Relaxed structures: Fm-3m MgSe(100) on P212121 BaSiO3(001)

8 cells of MgSe(100) on 5 of BaSiO3(001), with [001] along [010]; the film is strained by +4.8% and +2.3% in the plane and −1.7% along its normal. The learned potential PET-MAD placed the film on the substrate, for up to three pairs of terminations. DFT then relaxed up to 6 Å on each side of the interface, with the rest of the substrate held and the rest of the film rigid, and the same atoms of each slab alone.

The interface (30 Ba, 56 Mg, 90 O, 56 Se and 30 Si atoms), relaxed in r2SCAN+rVV10:
262
Lattice="0 5.5765 0 -22.8471 0 0 0 0 50.4" pbc="T T F"
O -19.374 2.272 7.637
O -14.805 2.272 7.637
O -10.235 2.272 7.637
O -5.666 2.272 7.637
O -1.097 2.272 7.637
Ba -21.589 3.793 7.927
Ba -17.02 3.793 7.927
Ba -12.45 3.793 7.927
Ba -7.881 3.793 7.927
Ba -3.311 3.793 7.927
O -19.38 5.154 8.424
O -14.811 5.154 8.424
O -10.241 5.154 8.424
O -5.672 5.154 8.424
O -1.102 5.154 8.424
Si -19.076 1.128 8.694
Si -14.507 1.128 8.694
Si -9.937 1.128 8.694
Si -5.368 1.128 8.694
Si -0.798 1.128 8.694
O -22.007 1.173 9.074
O -17.437 1.173 9.074
O -12.868 1.173 9.074
O -8.299 1.173 9.074
O -3.729 1.173 9.074
O -19.721 1.515 10.203
O -15.151 1.515 10.203
O -10.582 1.515 10.203
O -6.013 1.515 10.203
O -1.443 1.515 10.203
Si -21.345 1.656 10.522
Si -16.775 1.656 10.522
Si -12.206 1.656 10.522
Si -7.636 1.656 10.522
Si -3.067 1.656 10.522
O -21.642 3.227 10.711
O -17.072 3.227 10.711
O -12.503 3.227 10.711
O -7.934 3.227 10.711
O -3.364 3.227 10.711
Ba -19.302 4.535 11.377
Ba -14.733 4.535 11.377
Ba -10.164 4.535 11.377
Ba -5.594 4.535 11.377
Ba -1.025 4.535 11.377
O -21.688 0.664 11.727
O -17.119 0.664 11.727
O -12.549 0.664 11.727
O -7.98 0.664 11.727
O -3.41 0.664 11.727
O -19.436 3.43 13.761
O -14.866 3.43 13.761
O -10.297 3.43 13.761
O -5.727 3.43 13.761
O -1.158 3.43 13.761
Ba -21.793 1.756 14.084
Ba -17.224 1.756 14.084
Ba -12.654 1.756 14.084
Ba -8.085 1.756 14.084
Ba -3.515 1.756 14.084
O -19.449 0.448 14.672
O -14.879 0.448 14.672
O -10.31 0.448 14.672
O -5.74 0.448 14.672
O -1.171 0.448 14.672
Si -19.749 4.471 14.935
Si -15.179 4.471 14.935
Si -10.61 4.471 14.935
Si -6.04 4.471 14.935
Si -1.471 4.471 14.935
O -21.371 4.358 15.304
O -16.802 4.358 15.304
O -12.232 4.358 15.304
O -7.663 4.358 15.304
O -3.093 4.358 15.304
O -19.086 4.007 16.393
O -14.517 4.007 16.393
O -9.948 4.007 16.393
O -5.378 4.007 16.393
O -0.809 4.007 16.393
Si -22.034 3.893 16.762
Si -17.464 3.893 16.762
Si -12.895 3.893 16.762
Si -8.325 3.893 16.762
Si -3.756 3.893 16.762
O -21.733 2.341 17.025
O -17.164 2.341 17.025
O -12.595 2.341 17.025
O -8.025 2.341 17.025
O -3.456 2.341 17.025
Ba -19.508 1.032 17.613
Ba -14.939 1.032 17.613
Ba -10.37 1.032 17.613
Ba -5.8 1.032 17.613
Ba -1.231 1.032 17.613
O -21.72 4.935 17.936
O -17.151 4.935 17.936
O -12.582 4.935 17.936
O -8.012 4.935 17.936
O -3.443 4.935 17.936
O -5.879 2.138 19.949
O -19.334 2.059 19.978
O -1.128 2.311 19.968
O -14.82 1.921 20.087
O -10.127 1.971 20.09
Ba -12.491 3.6 20.255
Ba -17.049 3.662 20.259
Ba -7.911 3.76 20.291
Ba -21.588 3.923 20.257
Ba -3.202 4.02 20.342
O -19.391 5.034 20.825
O -5.544 5.162 20.832
O -14.832 4.865 20.892
O -10.336 4.928 20.855
O -0.927 5.353 20.869
Si -19.049 0.986 21.128
Si -5.406 1.158 21.115
Si -14.53 0.827 21.216
Si -9.926 0.856 21.217
Si -0.794 1.335 21.194
O -17.436 0.97 21.512
O -3.851 1.633 21.485
O -12.91 0.852 21.593
O -8.337 0.717 21.702
O -22.134 1.817 21.714
O -19.729 1.504 22.559
O -6.05 1.475 22.606
O -1.605 1.73 22.603
O -15.206 1.18 22.715
O -10.615 1.268 22.682
Si -3.166 1.275 22.973
Si -16.837 1.445 22.992
Si -12.241 1.429 23.004
O -12.527 3.006 23.024
Si -21.302 1.286 23.056
Si -7.642 1.415 23.053
O -8.098 2.948 23.096
O -17.011 3.036 23.051
O -3.235 5.261 23.098
O -21.613 5.305 23.152
Ba -5.585 4.168 23.648
Ba -19.321 4.104 23.73
Ba -0.932 4.085 23.749
Ba -14.707 4.218 23.728
Ba -10.213 4.252 23.709
O -3.641 2.272 24.146
O -12.559 0.441 24.227
O -17.363 0.482 24.17
O -7.687 0.379 24.282
O -21.481 2.334 24.268
Mg -12.515 0.434 26.236
Mg -17.566 0.47 26.178
Mg -3.689 2.338 26.163
Mg -7.407 0.355 26.276
Mg -21.447 2.377 26.295
Se -7.079 3.011 26.465
Se -17.873 3.065 26.486
Se -12.504 3.083 26.489
Se -21.327 5.302 26.462
Se -3.795 5.295 26.453
Se -15.095 0.143 26.67
Se -9.932 0.127 26.677
Se -1.154 2.653 26.665
Mg -9.711 2.837 26.96
Mg -15.245 2.875 26.979
Mg -1.145 5.515 26.97
Se -18.182 0.109 29.134
Se -6.876 0.095 29.136
Se -21.069 2.725 29.154
Se -3.99 2.729 29.189
Mg -18.313 2.888 29.185
Mg -6.72 2.878 29.183
Mg -20.988 5.517 29.156
Mg -4.08 5.517 29.164
Mg -15.32 0.083 29.345
Se -12.531 0.133 29.306
Mg -9.762 0.076 29.346
Mg -1.149 2.765 29.331
Mg -12.514 2.939 29.283
Se -15.335 2.88 29.42
Se -9.707 2.876 29.409
Se -1.114 5.548 29.422
Se -21.097 0.046 31.964
Mg -18.241 0.046 31.964
Se -15.385 0.046 31.964
Mg -12.529 0.046 31.964
Se -9.674 0.046 31.964
Mg -6.818 0.046 31.964
Se -3.962 0.046 31.964
Mg -1.106 0.046 31.964
Mg -21.097 2.834 31.964
Se -18.241 2.834 31.964
Mg -15.385 2.834 31.964
Se -12.529 2.834 31.964
Mg -9.674 2.834 31.964
Se -6.818 2.834 31.964
Mg -3.962 2.834 31.964
Se -1.106 2.834 31.964
Mg -21.097 0.046 34.643
Se -18.241 0.046 34.643
Mg -15.385 0.046 34.643
Se -12.529 0.046 34.643
Mg -9.674 0.046 34.643
Se -6.818 0.046 34.643
Mg -3.962 0.046 34.643
Se -1.106 0.046 34.643
Se -21.097 2.834 34.643
Mg -18.241 2.834 34.643
Se -15.385 2.834 34.643
Mg -12.529 2.834 34.643
Se -9.674 2.834 34.643
Mg -6.818 2.834 34.643
Se -3.962 2.834 34.643
Mg -1.106 2.834 34.643
Se -21.097 0.046 37.321
Mg -18.241 0.046 37.321
Se -15.385 0.046 37.321
Mg -12.529 0.046 37.321
Se -9.674 0.046 37.321
Mg -6.818 0.046 37.321
Se -3.962 0.046 37.321
Mg -1.106 0.046 37.321
Mg -21.097 2.834 37.321
Se -18.241 2.834 37.321
Mg -15.385 2.834 37.321
Se -12.529 2.834 37.321
Mg -9.674 2.834 37.321
Se -6.818 2.834 37.321
Mg -3.962 2.834 37.321
Se -1.106 2.834 37.321
Se -18.241 0.043 39.964
Se -12.53 0.043 39.964
Se -6.818 0.043 39.964
Se -1.106 0.043 39.964
Se -21.097 2.832 39.964
Se -15.386 2.832 39.964
Se -9.674 2.832 39.964
Se -3.962 2.832 39.964
Mg -21.082 0.049 40.053
Mg -15.371 0.049 40.053
Mg -9.659 0.049 40.053
Mg -3.947 0.049 40.053
Mg -18.227 2.838 40.053
Mg -12.515 2.838 40.053
Mg -6.803 2.838 40.053
Mg -1.091 2.838 40.053
Mg -18.232 0.05 42.552
Mg -12.52 0.05 42.552
Mg -6.808 0.05 42.552
Mg -1.097 0.05 42.552
Mg -21.088 2.839 42.552
Mg -15.376 2.839 42.552
Mg -9.664 2.839 42.552
Mg -3.953 2.839 42.552
Se -21.094 0.044 42.748
Se -15.382 0.044 42.748
Se -9.671 0.044 42.748
Se -3.959 0.044 42.748
Se -18.238 2.833 42.748
Se -12.527 2.833 42.748
Se -6.815 2.833 42.748
Se -1.103 2.833 42.748

The strained slab of Fm-3m MgSe(100) alone (56 Mg and 56 Se atoms), relaxed in r2SCAN+rVV10:
112
Lattice="0 5.5765 0 -22.8471 0 0 0 0 30.24" pbc="T T F"
Se -21.098 0.044 7.014
Se -15.386 0.044 7.014
Se -9.674 0.043 7.014
Se -3.962 0.045 7.014
Se -18.243 2.837 7.014
Se -12.531 2.835 7.015
Se -6.819 2.834 7.015
Se -1.107 2.832 7.014
Mg -12.509 0.05 7.212
Mg -6.795 0.049 7.211
Mg -18.221 0.059 7.211
Mg -1.083 0.051 7.21
Mg -21.083 2.845 7.211
Mg -15.369 2.839 7.211
Mg -9.659 2.836 7.21
Mg -3.95 2.839 7.212
Mg -21.092 0.047 9.712
Mg -15.38 0.047 9.711
Mg -9.668 0.046 9.711
Mg -3.956 0.048 9.711
Mg -18.238 2.836 9.711
Mg -12.526 2.836 9.712
Mg -6.814 2.834 9.712
Mg -1.103 2.836 9.711
Se -18.245 0.043 9.799
Se -12.534 0.044 9.8
Se -6.822 0.042 9.799
Se -1.11 0.043 9.799
Se -21.101 2.83 9.799
Se -15.389 2.831 9.8
Se -9.677 2.83 9.799
Se -3.965 2.832 9.8
Se -21.1 0.045 12.443
Mg -18.244 0.045 12.443
Se -15.388 0.045 12.443
Mg -12.532 0.045 12.443
Se -9.676 0.045 12.443
Mg -6.82 0.045 12.443
Se -3.964 0.045 12.443
Mg -1.108 0.045 12.443
Mg -21.1 2.833 12.443
Se -18.244 2.833 12.443
Mg -15.388 2.833 12.443
Se -12.532 2.833 12.443
Mg -9.676 2.833 12.443
Se -6.82 2.833 12.443
Mg -3.964 2.833 12.443
Se -1.108 2.833 12.443
Mg -21.1 0.045 15.121
Se -18.244 0.045 15.121
Mg -15.388 0.045 15.121
Se -12.532 0.045 15.121
Mg -9.676 0.045 15.121
Se -6.82 0.045 15.121
Mg -3.964 0.045 15.121
Se -1.108 0.045 15.121
Se -21.1 2.833 15.121
Mg -18.244 2.833 15.121
Se -15.388 2.833 15.121
Mg -12.532 2.833 15.121
Se -9.676 2.833 15.121
Mg -6.82 2.833 15.121
Se -3.964 2.833 15.121
Mg -1.108 2.833 15.121
Se -21.1 0.045 17.8
Mg -18.244 0.045 17.8
Se -15.388 0.045 17.8
Mg -12.532 0.045 17.8
Se -9.676 0.045 17.8
Mg -6.82 0.045 17.8
Se -3.964 0.045 17.8
Mg -1.108 0.045 17.8
Mg -21.1 2.833 17.8
Se -18.244 2.833 17.8
Mg -15.388 2.833 17.8
Se -12.532 2.833 17.8
Mg -9.676 2.833 17.8
Se -6.82 2.833 17.8
Mg -3.964 2.833 17.8
Se -1.108 2.833 17.8
Se -18.244 0.043 20.443
Se -12.532 0.043 20.443
Se -6.821 0.043 20.443
Se -1.109 0.043 20.443
Se -21.1 2.831 20.443
Se -15.388 2.831 20.443
Se -9.676 2.831 20.443
Se -3.965 2.831 20.443
Mg -21.085 0.049 20.532
Mg -15.373 0.049 20.532
Mg -9.661 0.049 20.532
Mg -3.95 0.049 20.532
Mg -18.229 2.837 20.532
Mg -12.517 2.837 20.532
Mg -6.806 2.837 20.532
Mg -1.094 2.837 20.532
Mg -18.234 0.05 23.03
Mg -12.523 0.05 23.03
Mg -6.811 0.05 23.03
Mg -1.099 0.05 23.03
Mg -21.09 2.838 23.03
Mg -15.379 2.838 23.03
Mg -9.667 2.838 23.03
Mg -3.955 2.838 23.03
Se -21.097 0.044 23.227
Se -15.385 0.044 23.227
Se -9.673 0.044 23.227
Se -3.962 0.044 23.227
Se -18.241 2.832 23.227
Se -12.529 2.832 23.227
Se -6.817 2.832 23.227
Se -1.106 2.832 23.227
